Relaxed crystal structures

Cs2CoCl4 (Pnma), relaxed in r2SCAN:
{"group": "Pnma", "cell": {"a": 9.843, "b": 7.369, "c": 12.903}, "sites": [["Cs", "4c", 0.1404, 0.25, 0.0998], ["Cs", "4c", 0.9779, 0.25, 0.6725], ["Co", "4c", 0.2368, 0.25, 0.4219], ["Cl", "4c", 0.009, 0.25, 0.3987], ["Cl", "4c", 0.3115, 0.25, 0.5874], ["Cl", "8d", 0.3257, 0.0004, 0.348]]}

Cs2CoI4 (Pnma), relaxed in r2SCAN:
{"group": "Pnma", "cell": {"a": 10.979, "b": 8.308, "c": 14.482}, "sites": [["Cs", "4c", 0.1343, 0.25, 0.0998], ["Cs", "4c", 0.9744, 0.25, 0.6655], ["Co", "4c", 0.238, 0.25, 0.4234], ["I", "4c", 1.0038, 0.25, 0.397], ["I", "4c", 0.3093, 0.25, 0.5939], ["I", "8d", 0.3301, 0.9959, 0.3487]]}

CoSbS (P213), no spin, relaxed in r2SCAN:
{"group": "P2_13", "cell": {"a": 5.832}, "sites": [["Co", "4a", 0.983, 0.983, 0.983], ["Sb", "4a", 0.6266, 0.6266, 0.6266], ["S", "4a", 0.3784, 0.3784, 0.3784]]}

Zr8Co9Sb8 (F-43m), relaxed in r2SCAN:
{"group": "F-43m", "cell": {"a": 12.187}, "sites": [["Zr", "16e", 0.1217, 0.1217, 0.1217], ["Zr", "16e", 0.6248, 0.6248, 0.6248], ["Co", "4a", 0, 0, 0], ["Co", "4b", 0.5, 0.5, 0.5], ["Co", "4c", 0.25, 0.25, 0.25], ["Co", "24g", 0.002, 0.25, 0.25], ["Sb", "16e", 0.3764, 0.3764, 0.3764], ["Sb", "16e", 0.8735, 0.8735, 0.8735]]}

Zr13Co14Sn7Te6 (R3), relaxed in r2SCAN:
{"group": "R3", "cell": {"a": 15.523, "c": 10.555}, "sites": [["Co", "3a", 0, 0, 0], ["Zr", "3a", 0, 0, 0.2508], ["Zr", "9b", 0.3085, 0.0776, 0.2482], ["Zr", "9b", 0.6171, 0.1496, 0.2492], ["Zr", "9b", 0.2328, 0.3087, 0.245], ["Zr", "9b", 0.1561, 0.5415, 0.2535], ["Co", "3a", 0, 0, 0.4974], ["Co", "9b", 0.3016, 0.0728, 0.5012], ["Co", "9b", 0.6159, 0.154, 0.5029], ["Co", "9b", 0.2268, 0.3019, 0.4936], ["Co", "9b", 0.1533, 0.5341, 0.4988], ["Sn", "3a", 0, 0, 0.75], ["Te", "9b", 0.3085, 0.0788, 0.7495], ["Te", "9b", 0.6154, 0.1548, 0.747], ["Sn", "9b", 0.2302, 0.3072, 0.7482], ["Sn", "9b", 0.1509, 0.5352, 0.7507]]}

Zr13Co14Pb7Te6 (R3), relaxed in r2SCAN:
{"group": "R3", "cell": {"a": 15.632, "c": 10.633}, "sites": [["Co", "3a", 0, 0, 0], ["Zr", "3a", 0, 0, 0.252], ["Zr", "9b", 0.3083, 0.0767, 0.2496], ["Zr", "9b", 0.6164, 0.1498, 0.2495], ["Zr", "9b", 0.2329, 0.3093, 0.2462], ["Zr", "9b", 0.1558, 0.5405, 0.2515], ["Co", "3a", 0, 0, 0.4933], ["Co", "9b", 0.299, 0.071, 0.5026], ["Co", "9b", 0.6155, 0.1536, 0.5076], ["Co", "9b", 0.2242, 0.3007, 0.4912], ["Co", "9b", 0.1528, 0.5305, 0.4985], ["Pb", "3a", 0, 0, 0.7475], ["Te", "9b", 0.3084, 0.0788, 0.7496], ["Te", "9b", 0.6157, 0.155, 0.7472], ["Pb", "9b", 0.2295, 0.3068, 0.7486], ["Pb", "9b", 0.1496, 0.5346, 0.7522]]}

Zr2Co2PbTe (I-42d), relaxed in r2SCAN:
{"group": "I-42d", "cell": {"a": 6.11, "c": 12.228}, "sites": [["Pb", "4a", 0, 0, 0], ["Te", "4b", 0, 0, 0.5], ["Zr", "8c", 0, 0, 0.2474], ["Co", "8d", 0.2695, 0.25, 0.125]]}

Zr13Co8Au6Sn13 (R3), relaxed in r2SCAN:
{"group": "R3", "cell": {"a": 16.03, "c": 10.897}, "sites": [["Co", "3a", 0, 0, 0], ["Zr", "3a", 0, 0, 0.2508], ["Zr", "9b", 0.3094, 0.0848, 0.2463], ["Zr", "9b", 0.6182, 0.1562, 0.2525], ["Zr", "9b", 0.2263, 0.2959, 0.2439], ["Zr", "9b", 0.1645, 0.5472, 0.2604], ["Co", "3a", 0, 0, 0.5079], ["Au", "9b", 0.3066, 0.0759, 0.5025], ["Co", "9b", 0.6162, 0.1541, 0.4988], ["Au", "9b", 0.2305, 0.3036, 0.4983], ["Co", "9b", 0.1559, 0.542, 0.5036], ["Sn", "3a", 0, 0, 0.7552], ["Sn", "9b", 0.2989, 0.0715, 0.7571], ["Sn", "9b", 0.6156, 0.1633, 0.7436], ["Sn", "9b", 0.2256, 0.308, 0.7535], ["Sn", "9b", 0.1583, 0.5394, 0.7484]]}

Zr2CoAuSn2 (I-42d), relaxed in r2SCAN:
{"group": "I-42d", "cell": {"a": 6.316, "c": 12.461}, "sites": [["Co", "4a", 0, 0, 0], ["Au", "4b", 0, 0, 0.5], ["Zr", "8d", 0.2307, 0.25, 0.125], ["Sn", "8d", 0.7652, 0.25, 0.125]]}

Th13Co8Au6Sn13 (R3), relaxed in r2SCAN:
{"group": "R3", "cell": {"a": 17.136, "c": 11.6}, "sites": [["Co", "3a", 0, 0, 0], ["Th", "3a", 0, 0, 0.2737], ["Th", "9b", 0.3057, 0.0696, 0.2572], ["Th", "9b", 0.6103, 0.141, 0.2434], ["Th", "9b", 0.2307, 0.3118, 0.2541], ["Th", "9b", 0.152, 0.5367, 0.2396], ["Co", "3a", 0, 0, 0.492], ["Co", "9b", 0.305, 0.0726, 0.5013], ["Au", "9b", 0.6146, 0.1537, 0.5016], ["Co", "9b", 0.2323, 0.3094, 0.5003], ["Au", "9b", 0.1524, 0.5385, 0.4989], ["Sn", "3a", 0, 0, 0.7428], ["Sn", "9b", 0.3119, 0.0794, 0.7461], ["Sn", "9b", 0.6145, 0.1509, 0.7611], ["Sn", "9b", 0.2359, 0.3064, 0.7444], ["Sn", "9b", 0.1503, 0.5368, 0.7525]]}

Th13Co8Au6Pb13 (R3), relaxed in r2SCAN:
{"group": "R3", "cell": {"a": 17.325, "c": 11.706}, "sites": [["Co", "3a", 0, 0, 0], ["Th", "3a", 0, 0, 0.2763], ["Th", "9b", 0.3061, 0.0695, 0.2598], ["Th", "9b", 0.6106, 0.1416, 0.2469], ["Th", "9b", 0.2313, 0.3116, 0.2574], ["Th", "9b", 0.1509, 0.5356, 0.2417], ["Co", "3a", 0, 0, 0.4882], ["Co", "9b", 0.304, 0.0716, 0.5038], ["Au", "9b", 0.614, 0.1531, 0.5056], ["Co", "9b", 0.2317, 0.3111, 0.5023], ["Au", "9b", 0.1528, 0.5385, 0.5017], ["Pb", "3a", 0, 0, 0.7418], ["Pb", "9b", 0.3115, 0.0798, 0.7483], ["Pb", "9b", 0.6147, 0.1505, 0.7647], ["Pb", "9b", 0.2354, 0.3061, 0.7472], ["Pb", "9b", 0.1485, 0.5359, 0.7566]]}

Th2CoAuPb2 (I-42d), relaxed in r2SCAN:
{"group": "I-42d", "cell": {"a": 6.81, "c": 13.475}, "sites": [["Co", "4a", 0, 0, 0], ["Au", "4b", 0, 0, 0.5], ["Th", "8d", 0.2312, 0.25, 0.125], ["Pb", "8d", 0.7614, 0.25, 0.125]]}

Cs2CoBr4 (Pnma), relaxed in r2SCAN:
{"group": "Pnma", "cell": {"a": 10.307, "b": 7.731, "c": 13.504}, "sites": [["Cs", "4c", 0.138, 0.25, 0.1013], ["Cs", "4c", 0.976, 0.25, 0.6684], ["Co", "4c", 0.2379, 0.25, 0.4225], ["Br", "4c", 0.0069, 0.25, 0.3967], ["Br", "4c", 0.3106, 0.25, 0.5912], ["Br", "8d", 0.3285, 0.9971, 0.348]]}
